Relaxed structures from a DFT study of SiH2Me2 adsorbed on hydroxylated α-Al2O3(0001), with 15.3 bridging OH per nm²

They can include metastable forms and reference structures, such as a clean host or a free molecule. Learned potentials proposed many of the starting structures, and made any amorphous part.

The free adsorbate (C2H8Si), relaxed in r2SCAN+rVV10:
11
C2H8Si
Si -0.314 -0.519 -0.404
H 0.18 -1.911 -0.589
H -1.569 -0.384 -1.193
C -0.679 -0.222 1.404
H 0.223 -0.335 2.009
H -1.423 -0.925 1.78
H -1.063 0.787 1.564
C 0.96 0.687 -1.043
H 0.613 1.716 -0.937
H 1.176 0.515 -2.099
H 1.898 0.593 -0.493

A slab (Al49C2H29O84Si), relaxed in r2SCAN+rVV10 with the first 35 atoms held:
165
Lattice="12.5758 0 0 -6.2879 10.891 0 0 0 28" pbc="T T F"
Al 0.001 0 5
Al 8.085 1.556 5
Al 3.594 3.112 5
Al -0.897 4.668 5
Al 7.187 6.224 5
Al 2.696 7.78 5
Al -1.796 9.335 5
O 11.002 0.59 5.137
O 1.299 1.069 5.137
O 3.871 1.453 5.137
O 6.511 2.146 5.137
O 9.383 2.625 5.137
O -0.621 3.009 5.137
O 2.019 3.702 5.137
O 4.892 4.181 5.137
O 7.464 4.565 5.137
O -2.472 5.258 5.137
O 0.401 5.737 5.137
O 2.972 6.121 5.137
O 5.612 6.814 5.137
O -4.091 7.293 5.137
O -1.519 7.677 5.137
O 1.121 8.369 5.137
O 3.994 8.848 5.137
O 6.565 9.233 5.137
O -3.37 9.925 5.137
O -0.498 10.404 5.137
O 2.074 10.789 5.137
Al 5.391 1.038 6.002
Al 0.899 2.594 6.002
Al 8.984 4.149 6.002
Al 4.492 5.705 6.002
Al 0.001 7.261 6.002
Al -4.49 8.817 6.002
Al 3.594 10.373 6.002
Al 2.696 0.519 6.281
Al 10.78 2.075 6.281
Al 6.289 3.631 6.281
Al 1.797 5.187 6.281
Al -2.694 6.742 6.281
Al 5.39 8.298 6.281
Al 0.899 9.854 6.281
O 4.276 0.065 7.281
O 6.789 0.559 7.278
O 9.598 0.932 7.279
O -0.217 1.621 7.281
O 2.297 2.115 7.278
O 5.106 2.489 7.278
O 7.868 3.177 7.28
O 10.382 3.67 7.277
O 0.615 4.045 7.279
O 3.376 4.733 7.281
O 5.89 5.227 7.278
O 8.699 5.601 7.278
O -1.114 6.289 7.279
O 1.399 6.783 7.279
O 4.208 7.156 7.279
O 6.97 7.845 7.28
O -3.092 8.339 7.278
O -0.283 8.712 7.279
O 2.479 9.401 7.281
O 4.992 9.895 7.279
O -4.774 10.268 7.279
Al 8.086 1.555 8.151
Al 3.595 3.11 8.151
Al -0.898 4.667 8.15
Al 7.188 6.222 8.15
Al 2.696 7.778 8.152
Al -1.794 9.334 8.151
Al -6.287 10.89 8.15
Al 5.388 1.038 8.611
Al 0.895 2.595 8.611
Al 8.981 4.15 8.611
Al 4.488 5.706 8.611
Al -0.002 7.261 8.612
Al -4.493 8.817 8.611
Al 3.59 10.374 8.612
O 8.361 0.12 9.466
O 11.183 0.477 9.473
O 1.113 0.965 9.467
O 3.869 1.677 9.463
O 6.694 2.033 9.467
O 9.195 2.518 9.463
O -0.624 3.232 9.464
O 2.202 3.588 9.471
O 4.705 4.076 9.466
O 7.461 4.789 9.462
O -2.288 5.149 9.461
O 0.215 5.632 9.467
O 2.97 6.344 9.464
O 5.796 6.701 9.467
O 8.298 7.188 9.465
O -1.521 7.9 9.463
O 1.305 8.257 9.469
O 3.807 8.744 9.466
O 6.565 9.457 9.462
O -3.187 9.813 9.468
O -0.684 10.299 9.466
Al 2.698 0.517 10.384
Al 10.776 2.075 10.393
Al 6.29 3.629 10.386
Al 1.797 5.185 10.389
Al -2.694 6.74 10.386
Al 5.391 8.297 10.382
Al 0.9 9.852 10.388
Al 12.556 0.021 10.72
Al 8.061 1.575 10.721
Al 3.573 3.133 10.722
Al -0.921 4.688 10.72
Al 7.164 6.244 10.722
Al 2.673 7.799 10.724
Al -1.818 9.354 10.722
O 6.936 0.443 11.61
H 4.829 0.595 11.647
O 9.598 1.106 11.583
O -0.422 1.545 11.625
O 2.458 1.995 11.618
H 0.317 2.176 11.629
O 5.114 2.656 11.568
O 7.662 3.098 11.626
O 10.516 3.562 11.588
H 8.417 3.712 11.64
O 0.618 4.208 11.57
O 3.17 4.653 11.629
O 6.039 5.111 11.609
O 8.705 5.768 11.566
O -1.322 6.207 11.628
O 1.549 6.665 11.612
O 4.215 7.325 11.568
O 6.765 7.767 11.626
O -2.944 8.223 11.608
H 7.521 8.377 11.646
O -0.277 8.876 11.567
O 2.271 9.32 11.631
O 5.15 9.775 11.614
O -4.767 10.437 11.57
O -2.216 10.876 11.628
H 3.923 5.268 11.651
H -0.57 6.823 11.651
H 3.022 9.936 11.663
H 7.332 0.16 12.437
H 2.89 1.693 12.421
H 6.434 4.827 12.437
H 1.945 6.379 12.438
H -2.553 7.937 12.437
H 5.569 9.454 12.417
H 9.733 1.418 12.479
H 5.281 2.915 12.473
H -1.747 3.332 12.467
H 0.77 4.477 12.477
H 8.877 6.014 12.474
H 4.379 7.587 12.473
H -0.107 9.13 12.474
H -4.599 10.7 12.474
H 11.364 0.253 13.698
H 1.143 2.44 13.715
H -1.738 3.101 14.364
C 11.272 0.423 14.772
C 0.934 2.57 14.778
H 10.248 0.192 15.072
H 1.193 3.594 15.055
Si -0.854 2.192 15.156
H 1.592 1.904 15.343
H 5.647 10.621 15.296
H -1.137 2.496 16.586

A slab (Al49C2H29O84Si), relaxed in r2SCAN+rVV10 with the first 35 atoms held:
165
Lattice="12.5758 0 0 -6.2879 10.891 0 0 0 28" pbc="T T F"
Al 0.001 0 5
Al 8.085 1.556 5
Al 3.594 3.112 5
Al -0.897 4.668 5
Al 7.187 6.224 5
Al 2.696 7.78 5
Al -1.796 9.335 5
O 11.002 0.59 5.137
O 1.299 1.069 5.137
O 3.871 1.453 5.137
O 6.511 2.146 5.137
O 9.383 2.625 5.137
O -0.621 3.009 5.137
O 2.019 3.702 5.137
O 4.892 4.181 5.137
O 7.464 4.565 5.137
O -2.472 5.258 5.137
O 0.401 5.737 5.137
O 2.972 6.121 5.137
O 5.612 6.814 5.137
O -4.091 7.293 5.137
O -1.519 7.677 5.137
O 1.121 8.369 5.137
O 3.994 8.848 5.137
O 6.565 9.233 5.137
O -3.37 9.925 5.137
O -0.498 10.404 5.137
O 2.074 10.789 5.137
Al 5.391 1.038 6.002
Al 0.899 2.594 6.002
Al 8.984 4.149 6.002
Al 4.492 5.705 6.002
Al 0.001 7.261 6.002
Al -4.49 8.817 6.002
Al 3.594 10.373 6.002
Al 2.696 0.519 6.281
Al 10.78 2.075 6.281
Al 6.289 3.631 6.281
Al 1.797 5.187 6.281
Al -2.694 6.742 6.281
Al 5.39 8.299 6.281
Al 0.899 9.854 6.28
O 4.275 0.066 7.28
O 6.789 0.559 7.278
O 9.598 0.933 7.279
O -0.216 1.621 7.281
O 2.297 2.115 7.278
O 5.107 2.49 7.279
O 7.869 3.177 7.281
O 10.382 3.671 7.278
O 0.615 4.044 7.279
O 3.377 4.733 7.281
O 5.89 5.227 7.279
O 8.699 5.6 7.279
O -1.115 6.289 7.28
O 1.399 6.783 7.278
O 4.208 7.156 7.279
O 6.97 7.844 7.281
O -3.093 8.338 7.278
O -0.284 8.712 7.278
O 2.479 9.401 7.279
O 4.992 9.895 7.278
O -4.775 10.268 7.279
Al 8.086 1.555 8.151
Al 3.594 3.11 8.15
Al -0.897 4.667 8.152
Al 7.187 6.222 8.152
Al 2.696 7.779 8.15
Al -1.795 9.333 8.15
Al -6.286 10.89 8.151
Al 5.388 1.038 8.611
Al 0.896 2.595 8.612
Al 8.981 4.15 8.612
Al 4.487 5.707 8.611
Al -0.002 7.261 8.612
Al -4.494 8.817 8.611
Al 3.591 10.374 8.611
O 8.36 0.121 9.464
O 11.185 0.478 9.469
O 1.111 0.964 9.465
O 3.869 1.677 9.462
O 6.695 2.034 9.466
O 9.197 2.521 9.467
O -0.622 3.232 9.465
O 2.203 3.59 9.47
O 4.705 4.077 9.468
O 7.462 4.788 9.464
O -2.289 5.145 9.468
O 0.213 5.63 9.464
O 2.969 6.344 9.464
O 5.795 6.7 9.47
O 8.298 7.187 9.466
O -1.521 7.9 9.463
O 1.305 8.26 9.464
O 3.807 8.745 9.464
O 6.563 9.456 9.463
O -3.187 9.813 9.466
O -0.685 10.3 9.466
Al 2.695 0.517 10.382
Al 10.781 2.074 10.388
Al 6.29 3.629 10.383
Al 1.795 5.186 10.392
Al -2.693 6.741 10.387
Al 5.39 8.298 10.386
Al 0.899 9.852 10.386
Al 12.554 0.021 10.723
Al 8.063 1.575 10.722
Al 3.572 3.13 10.72
Al -0.919 4.688 10.724
Al 7.164 6.244 10.724
Al 2.672 7.799 10.719
Al -1.82 9.355 10.722
O 6.938 0.444 11.611
H 4.821 0.6 11.647
O 9.604 1.099 11.569
O -0.422 1.542 11.63
O 2.446 1.997 11.605
O 5.116 2.652 11.563
O 7.662 3.097 11.629
O -2.045 3.555 11.611
H 8.417 3.71 11.649
O 0.62 4.215 11.576
O 3.173 4.654 11.629
O 6.044 5.108 11.619
H 3.92 5.276 11.635
O 8.705 5.766 11.569
O -1.321 6.21 11.627
O 1.537 6.673 11.591
H -0.566 6.823 11.645
O 4.213 7.327 11.566
O 6.763 7.766 11.629
O -2.944 8.223 11.61
H 7.517 8.379 11.649
O -0.278 8.881 11.567
O 2.272 9.32 11.629
O 5.143 9.778 11.612
H 3.024 9.935 11.65
O -4.768 10.433 11.565
O -2.221 10.877 11.627
H 0.33 2.158 11.654
H 7.337 0.156 12.435
H 2.832 1.693 12.43
H -1.648 3.273 12.438
H 6.465 4.806 12.428
H -2.546 7.937 12.435
H 5.544 9.489 12.435
H 9.772 1.358 12.474
H 5.312 2.881 12.471
H 0.78 4.495 12.48
H 8.874 6.027 12.474
H 1.856 6.417 12.46
H 4.363 7.609 12.467
H -0.112 9.137 12.473
H -4.595 10.682 12.473
H 3.379 3.205 13.795
H 4.543 5.946 13.799
H 1.493 5.498 14.215
C 3.03 3.301 14.825
C 4.112 6.179 14.775
H 3.849 7.24 14.801
H 2.159 2.657 14.955
Si 2.626 5.098 15.105
H 3.814 2.957 15.503
H 4.88 6.013 15.534
H 2.138 5.319 16.495

A slab (Al49C2H29O84Si), relaxed in r2SCAN+rVV10 with the first 35 atoms held:
165
Lattice="12.5758 0 0 -6.2879 10.891 0 0 0 28" pbc="T T F"
Al 0.001 0 5
Al 8.085 1.556 5
Al 3.594 3.112 5
Al -0.897 4.668 5
Al 7.187 6.224 5
Al 2.696 7.78 5
Al -1.796 9.335 5
O 11.002 0.59 5.137
O 1.299 1.069 5.137
O 3.871 1.453 5.137
O 6.511 2.146 5.137
O 9.383 2.625 5.137
O -0.621 3.009 5.137
O 2.019 3.702 5.137
O 4.892 4.181 5.137
O 7.464 4.565 5.137
O -2.472 5.258 5.137
O 0.401 5.737 5.137
O 2.972 6.121 5.137
O 5.612 6.814 5.137
O -4.091 7.293 5.137
O -1.519 7.677 5.137
O 1.121 8.369 5.137
O 3.994 8.848 5.137
O 6.565 9.233 5.137
O -3.37 9.925 5.137
O -0.498 10.404 5.137
O 2.074 10.789 5.137
Al 5.391 1.038 6.002
Al 0.899 2.594 6.002
Al 8.984 4.149 6.002
Al 4.492 5.705 6.002
Al 0.001 7.261 6.002
Al -4.49 8.817 6.002
Al 3.594 10.373 6.002
Al 2.696 0.519 6.281
Al 10.78 2.075 6.281
Al 6.289 3.631 6.281
Al 1.797 5.187 6.281
Al -2.694 6.742 6.281
Al 5.39 8.298 6.281
Al 0.899 9.854 6.281
O 4.276 0.065 7.281
O 6.789 0.559 7.278
O 9.598 0.932 7.279
O -0.217 1.621 7.282
O 2.297 2.115 7.278
O 5.106 2.489 7.278
O 7.868 3.177 7.28
O 10.382 3.671 7.277
O 0.615 4.045 7.279
O 3.376 4.733 7.281
O 5.89 5.227 7.278
O 8.699 5.601 7.278
O -1.114 6.289 7.28
O 1.399 6.782 7.279
O 4.208 7.156 7.279
O 6.97 7.845 7.28
O -3.092 8.339 7.278
O -0.283 8.712 7.279
O 2.479 9.401 7.281
O 4.992 9.895 7.279
O -4.774 10.268 7.279
Al 8.086 1.555 8.151
Al 3.595 3.11 8.151
Al -0.898 4.667 8.15
Al 7.188 6.222 8.151
Al 2.696 7.778 8.152
Al -1.794 9.334 8.151
Al -6.287 10.89 8.15
Al 5.388 1.038 8.611
Al 0.895 2.595 8.611
Al 8.98 4.15 8.611
Al 4.488 5.706 8.612
Al -0.002 7.261 8.612
Al -4.493 8.817 8.611
Al 3.59 10.374 8.612
O 8.361 0.12 9.466
O 11.183 0.477 9.473
O 1.113 0.966 9.467
O 3.869 1.677 9.462
O 6.693 2.034 9.467
O 9.195 2.519 9.463
O -0.624 3.232 9.464
O 2.202 3.588 9.471
O 4.705 4.076 9.466
O 7.461 4.789 9.463
O -2.288 5.149 9.461
O 0.214 5.632 9.467
O 2.97 6.344 9.465
O 5.795 6.702 9.467
O 8.298 7.188 9.466
O -1.521 7.9 9.463
O 1.305 8.257 9.469
O 3.807 8.744 9.466
O 6.565 9.457 9.462
O -3.187 9.813 9.468
O -0.684 10.299 9.466
Al 2.698 0.517 10.384
Al 10.776 2.075 10.393
Al 6.29 3.63 10.386
Al 1.797 5.185 10.389
Al -2.694 6.74 10.386
Al 5.391 8.297 10.382
Al 0.9 9.852 10.388
Al 12.556 0.021 10.72
Al 8.06 1.575 10.72
Al 3.573 3.133 10.722
Al -0.922 4.688 10.72
Al 7.164 6.244 10.722
Al 2.673 7.799 10.724
Al -1.818 9.354 10.722
O 6.936 0.443 11.61
H 4.829 0.595 11.647
O 9.598 1.106 11.583
O -0.423 1.546 11.625
O 2.458 1.995 11.617
H 0.316 2.177 11.628
O 5.114 2.656 11.568
O 7.662 3.098 11.626
O 10.516 3.562 11.588
H 8.417 3.712 11.64
O 0.618 4.208 11.57
O 3.17 4.653 11.629
O 6.039 5.112 11.609
O 8.705 5.768 11.566
O -1.322 6.208 11.628
O 1.548 6.665 11.612
O 4.215 7.325 11.568
O 6.764 7.767 11.627
O -2.944 8.223 11.608
H 7.521 8.377 11.646
O -0.277 8.877 11.567
O 2.271 9.32 11.631
O 5.151 9.776 11.615
O -4.767 10.438 11.57
O -2.216 10.876 11.628
H 3.923 5.268 11.652
H -0.57 6.823 11.651
H 3.022 9.936 11.663
H 7.332 0.16 12.437
H 2.89 1.694 12.421
H 6.434 4.827 12.437
H 1.944 6.379 12.438
H -2.553 7.937 12.437
H 5.57 9.455 12.418
H 9.73 1.42 12.479
H 5.28 2.916 12.473
H -1.745 3.333 12.466
H 0.771 4.472 12.477
H 8.876 6.016 12.474
H 4.378 7.588 12.474
H -0.108 9.132 12.474
H -4.6 10.703 12.474
H 11.324 0.268 13.695
H 1.14 2.4 13.707
H -1.715 3.136 14.367
C 11.224 0.445 14.767
C 0.941 2.534 14.773
H 1.226 3.552 15.048
H 10.189 0.244 15.055
Si -0.855 2.2 15.154
H 1.586 1.852 15.332
H 5.571 10.624 15.301
H -1.128 2.508 16.586

A slab (Al49C2H29O84Si), relaxed in r2SCAN+rVV10 with the first 35 atoms held:
165
Lattice="12.5758 0 0 -6.2879 10.891 0 0 0 28" pbc="T T F"
Al 0.001 0 5
Al 8.085 1.556 5
Al 3.594 3.112 5
Al -0.897 4.668 5
Al 7.187 6.224 5
Al 2.696 7.78 5
Al -1.796 9.335 5
O 11.002 0.59 5.137
O 1.299 1.069 5.137
O 3.871 1.453 5.137
O 6.511 2.146 5.137
O 9.383 2.625 5.137
O -0.621 3.009 5.137
O 2.019 3.702 5.137
O 4.892 4.181 5.137
O 7.464 4.565 5.137
O -2.472 5.258 5.137
O 0.401 5.737 5.137
O 2.972 6.121 5.137
O 5.612 6.814 5.137
O -4.091 7.293 5.137
O -1.519 7.677 5.137
O 1.121 8.369 5.137
O 3.994 8.848 5.137
O 6.565 9.233 5.137
O -3.37 9.925 5.137
O -0.498 10.404 5.137
O 2.074 10.789 5.137
Al 5.391 1.038 6.002
Al 0.899 2.594 6.002
Al 8.984 4.149 6.002
Al 4.492 5.705 6.002
Al 0.001 7.261 6.002
Al -4.49 8.817 6.002
Al 3.594 10.373 6.002
Al 2.696 0.519 6.281
Al 10.78 2.075 6.281
Al 6.289 3.631 6.281
Al 1.797 5.187 6.281
Al -2.694 6.742 6.281
Al 5.39 8.299 6.281
Al 0.899 9.854 6.281
O 4.275 0.066 7.281
O 6.788 0.559 7.278
O 9.598 0.933 7.279
O -0.216 1.621 7.281
O 2.298 2.115 7.279
O 5.106 2.489 7.279
O 7.868 3.177 7.281
O 10.382 3.67 7.278
O 0.615 4.044 7.279
O 3.377 4.733 7.28
O 5.891 5.227 7.278
O 8.7 5.6 7.279
O -1.114 6.288 7.28
O 1.399 6.782 7.278
O 4.208 7.156 7.279
O 6.97 7.845 7.281
O -3.092 8.339 7.278
O -0.283 8.712 7.278
O 2.479 9.401 7.28
O 4.992 9.894 7.278
O -4.775 10.268 7.279
Al 8.086 1.554 8.153
Al 3.595 3.111 8.15
Al -0.897 4.666 8.151
Al 7.188 6.222 8.151
Al 2.696 7.778 8.151
Al -1.795 9.334 8.15
Al -6.287 10.89 8.151
Al 5.387 1.038 8.611
Al 0.896 2.594 8.612
Al 8.98 4.149 8.611
Al 4.489 5.707 8.611
Al -0.002 7.261 8.611
Al -4.494 8.818 8.611
Al 3.59 10.373 8.612
O 8.358 0.121 9.463
O 11.186 0.478 9.468
O 1.113 0.965 9.467
O 3.87 1.677 9.466
O 6.692 2.034 9.47
O 9.195 2.519 9.467
O -0.623 3.232 9.464
O 2.203 3.59 9.468
O 4.705 4.078 9.464
O 7.462 4.788 9.463
O -2.289 5.144 9.467
O 0.213 5.632 9.466
O 2.97 6.344 9.463
O 5.796 6.702 9.468
O 8.298 7.187 9.465
O -1.522 7.898 9.46
O 1.306 8.257 9.464
O 3.808 8.744 9.465
O 6.565 9.457 9.465
O -3.188 9.812 9.471
O -0.686 10.297 9.464
Al 2.696 0.518 10.387
Al 10.779 2.073 10.388
Al 6.29 3.63 10.385
Al 1.797 5.186 10.387
Al -2.694 6.739 10.383
Al 5.391 8.297 10.388
Al 0.899 9.851 10.388
Al 12.554 0.02 10.721
Al 8.06 1.573 10.727
Al 3.571 3.135 10.72
Al -0.921 4.687 10.723
Al 7.164 6.245 10.722
Al 2.673 7.801 10.721
Al -1.815 9.35 10.72
O 6.929 0.443 11.604
H 4.838 0.593 11.622
O 9.604 1.097 11.567
O -0.423 1.541 11.629
O 2.448 2 11.611
H 0.328 2.159 11.648
O 5.11 2.666 11.575
O 7.661 3.097 11.63
O -2.046 3.555 11.61
H 8.416 3.709 11.65
O 0.621 4.21 11.568
O 3.169 4.655 11.628
O 6.042 5.111 11.612
H 3.92 5.273 11.65
O 8.706 5.767 11.567
O -1.321 6.209 11.628
O 1.547 6.668 11.608
H -0.569 6.825 11.646
O 4.214 7.323 11.568
O 6.764 7.765 11.629
O -2.941 8.219 11.608
O -0.275 8.874 11.562
O 2.27 9.32 11.624
O 5.142 9.779 11.611
O -4.769 10.439 11.577
O -2.212 10.878 11.626
H 7.517 8.38 11.655
H 3.019 9.939 11.652
H 7.285 0.152 12.448
H 2.845 1.726 12.441
H -1.653 3.268 12.438
H 6.448 4.827 12.435
H 1.937 6.389 12.439
H -2.539 7.918 12.427
H 5.538 9.493 12.437
H 9.772 1.342 12.476
H 5.262 2.983 12.465
H 0.789 4.471 12.473
H 8.871 6.03 12.472
H 4.378 7.583 12.474
H -0.081 9.095 12.474
H -4.631 10.735 12.476
H 5.025 1.321 13.754
H -2.614 9.585 13.836
H 0.414 9.774 14.249
C 5.382 1.226 14.782
C -2.243 9.355 14.838
H 6.31 1.794 14.872
H -2.094 8.276 14.922
Si -0.665 10.303 15.14
H 4.642 1.669 15.452
H -3.011 9.64 15.56
H -0.183 10.095 16.533
